Relaxed point defects in HfNaAg3Te4 (P-43m)

Each is one defect in a periodic cell, named by the atoms that it adds and removes. Nearby atoms may have rearranged, and its site needn't be the most stable one. Unless it was free, the lattice is the bulk crystal's, which may come from another functional.

One interstitial H atom (Ag18HHf6Na6Te24, charge +1), loosely relaxed in r2SCAN:
55
Lattice="-6.6502 -6.6502 6.6502 -6.6502 6.6502 6.6502 -6.6502 0 -13.3004" pbc="T T T"
Ag -6.659 -0.133 -9.922
Te -8.204 1.583 -8.295
Ag -9.976 0.034 -6.7
Hf -6.641 0.016 -6.665
Ag -13.311 3.338 -6.634
Te -8.248 -1.539 -5.106
Te -11.709 1.602 -5.095
Te -5.086 1.596 -5.08
Te -11.887 -4.902 -4.921
Ag -13.274 0.014 -3.357
Ag -6.669 0.023 -3.335
Na -9.968 3.313 -3.328
Na -9.804 -3.141 -3.153
Te -5.087 -1.551 -1.591
Te -11.726 -1.534 -1.579
Te -14.838 1.617 -1.615
Te -8.229 1.604 -1.578
Te -11.69 5.049 -1.543
Ag -16.444 -0.163 -0.209
Ag -9.971 -6.628 0.03
Ag -13.29 -3.326 -0.045
Ag -6.667 -3.306 -0.022
Hf -13.281 0.031 0.014
Ag -9.97 0.037 0.003
Hf -6.663 0.019 0
Ag -3.373 0.033 -0.005
Hf -0.087 0.036 -0.003
Ag -13.296 3.336 0.039
Ag -6.654 3.348 0.007
H -17.026 1.244 0.966
Te -14.851 -1.591 1.579
Te -8.242 -1.566 1.567
Te -1.614 -1.556 1.56
Te -11.715 1.592 1.601
Te -5.088 1.597 1.587
Te -8.227 5.093 1.601
Na -10.017 -3.277 3.285
Na -3.365 -3.313 3.331
Ag -13.283 0.005 3.334
Ag -6.681 0.021 3.307
Na -3.372 3.346 3.331
Na -9.979 3.36 3.333
Te -5.089 -1.541 5.045
Te -8.273 -5.038 5.071
Te -11.714 -1.564 5.084
Te -14.884 1.557 5.069
Te -8.232 1.612 5.066
Ag -6.704 -3.246 6.581
Ag -9.981 0.04 6.641
Hf -6.663 0.032 6.642
Hf -13.298 0.006 6.661
Te -8.244 -1.549 8.231
Te -11.724 1.615 8.216
Ag -13.326 0.079 9.954
Te -11.784 -1.505 11.737

One interstitial H atom (Ag18HHf6Na6Te24, charge -1), loosely relaxed in r2SCAN:
55
Lattice="-6.6502 -6.6502 6.6502 -6.6502 6.6502 6.6502 -6.6502 0 -13.3004" pbc="T T T"
Ag -6.651 -0.006 -9.969
Te -11.721 -1.571 -8.217
Te -8.223 1.58 -8.234
Ag -9.976 0.03 -6.647
Hf -6.665 -0.004 -6.64
Ag -3.337 -0.002 -6.649
Te -11.749 -5.063 -5.072
Te -8.255 -1.559 -5.053
Te -11.738 1.582 -5.076
Te -5.073 1.577 -5.078
Na -16.606 -3.305 -3.301
Na -10.03 -3.299 -3.289
Ag -13.306 -0.004 -3.294
Ag -6.65 0.009 -3.326
Na -10.014 3.272 -3.27
Te -14.929 1.616 -1.709
Te -18.367 -1.565 -1.575
Te -5.078 -1.571 -1.568
Te -11.743 -1.544 -1.551
Te -8.211 1.572 -1.561
Te -11.742 5.06 -1.562
Ag -13.309 -3.272 0.006
Ag -6.648 -3.329 0.022
Ag -16.611 0.032 0.014
Ag -10.009 0.015 0.015
Hf -6.647 0.002 0.018
Ag -3.322 0.005 -0.005
Ag -13.344 3.307 0.037
Ag -6.624 3.323 -0.001
Hf -13.478 0.167 0.17
H -14.553 1.262 1.246
Te -14.944 -1.692 1.629
Te -8.226 -1.576 1.585
Te -11.606 1.621 1.635
Te -5.05 1.58 1.595
Te -8.223 5.063 1.569
Na -9.995 -3.317 3.303
Na -3.358 -3.285 3.296
Ag -13.324 0.013 3.303
Ag -6.643 -0.011 3.324
Na -9.958 3.375 3.354
Te -8.236 -5.075 5.045
Te -11.726 -1.574 5.055
Te -14.887 1.585 5.085
Te -8.234 1.575 5.056
Hf -6.652 -6.642 6.641
Ag -6.673 -3.324 6.643
Hf -13.303 -0.002 6.638
Ag -9.975 -0.017 6.633
Ag -6.648 3.325 6.629
Hf -6.66 0.003 6.655
Te -8.237 -1.577 8.222
Te -11.71 1.561 8.224
Te -8.226 5.072 8.213
Ag -13.297 -0.018 9.967

One interstitial H atom (Ag36HHf12Na12Te48, atomic moments summing to 0.7 μB), relaxed in r2SCAN:
109
Lattice="6.6502 13.3004 6.6502 6.6502 6.6502 -13.3004 -6.6502 13.3004 -6.6502" pbc="T T T"
Te 1.52 21.612 -18.302
Na 3.264 16.59 -16.561
Ag -0.026 19.956 -16.606
Na 3.358 23.307 -16.567
Te 1.571 18.397 -14.871
Hf 6.669 6.695 -13.26
Ag 6.613 10.004 -13.301
Ag 3.327 13.294 -13.311
Hf 6.635 13.302 -13.277
Ag -0.005 16.634 -13.309
Ag 6.643 16.623 -13.282
Hf 6.651 19.935 -13.282
Hf -0.01 19.969 -13.292
Ag 3.322 19.956 -13.282
Ag 6.64 23.272 -13.303
Ag 3.321 26.63 -13.297
Te 1.586 14.882 -11.755
Te 5.047 11.727 -11.702
Te 8.216 14.875 -11.702
Te -1.569 18.376 -11.713
Te 5.064 18.369 -11.703
Te 1.569 21.549 -11.719
Te 8.217 21.532 -11.716
Te 5.062 25.03 -11.732
Ag 0.065 13.249 -10.032
Ag 6.621 13.313 -9.954
Na 3.303 16.618 -9.969
Na 9.959 16.627 -9.972
Na -3.379 16.683 -9.996
Ag 6.648 19.948 -9.967
Ag 0 19.965 -9.97
Na 3.324 23.278 -9.97
Na 9.98 23.254 -9.968
Ag 6.649 26.599 -9.984
Na 3.26 10.02 -9.92
Te -1.498 14.931 -8.428
Te 5.056 8.245 -8.219
Te 8.208 11.744 -8.209
Te 1.537 11.762 -8.18
Te 5.042 14.889 -8.198
Te 1.595 18.402 -8.232
Te 8.231 18.376 -8.218
Te 5.073 21.529 -8.224
Te 1.574 25.018 -8.221
Te 8.231 25.022 -8.245
Te 5.071 28.177 -8.234
Ag 3.33 6.639 -6.652
Ag 0.054 9.924 -6.69
Ag -0.006 16.638 -6.718
Ag 6.662 23.272 -6.662
Ag 3.33 26.595 -6.654
Hf 6.649 26.594 -6.665
Ag 6.627 9.996 -6.631
Ag 3.262 13.34 -6.603
Hf 6.626 13.315 -6.631
Hf -0.152 13.368 -6.575
Ag 6.642 16.635 -6.646
Hf -0.001 19.956 -6.646
Ag 3.326 19.963 -6.637
Hf 6.65 19.954 -6.643
Ag 9.982 19.951 -6.648
Ag -0.006 23.279 -6.638
Ag -3.256 13.468 -6.498
H -1.762 14.228 -5.733
Te 1.586 8.201 -5.07
Te 5.041 11.745 -5.057
Te 8.21 14.89 -5.059
Te -1.576 18.363 -5.084
Te 5.068 18.379 -5.064
Te 11.744 18.371 -5.083
Te 1.57 21.531 -5.06
Te 8.236 21.532 -5.072
Te 5.077 25.005 -5.091
Te -1.519 11.524 -5.02
Te 1.492 14.905 -5.033
Ag -0.005 6.645 -3.319
Na 3.316 9.961 -3.317
Ag -0.008 13.208 -3.309
Ag 6.644 13.295 -3.314
Na 3.321 16.605 -3.325
Na 9.979 16.636 -3.339
Ag -0.013 19.945 -3.324
Ag 6.66 19.946 -3.329
Na 3.305 23.284 -3.313
Te 1.566 5.083 -1.556
Te -1.572 8.23 -1.571
Te 5.066 8.234 -1.567
Te -1.566 14.845 -1.576
Te 5.066 14.867 -1.56
Te 1.569 18.365 -1.581
Te 8.228 18.364 -1.575
Te 5.073 21.511 -1.589
Te -1.559 21.558 -1.573
Te 1.596 11.703 -1.537
Te 1.708 25.125 -1.479
Ag 3.322 6.656 0.015
Ag 3.331 13.292 0.034
Hf 6.654 13.296 0.012
Ag 6.645 16.624 0.004
Ag 3.326 19.939 -0.006
Hf 6.646 19.937 0
Hf -0.002 19.951 -0.005
Ag 0.06 23.31 -0.023
Te 5.1 11.728 1.622
Te 8.237 14.878 1.573
Te 5.066 18.369 1.584
Te 1.582 21.523 1.566
Ag 6.714 13.289 3.36
Te 5.088 14.869 5.069
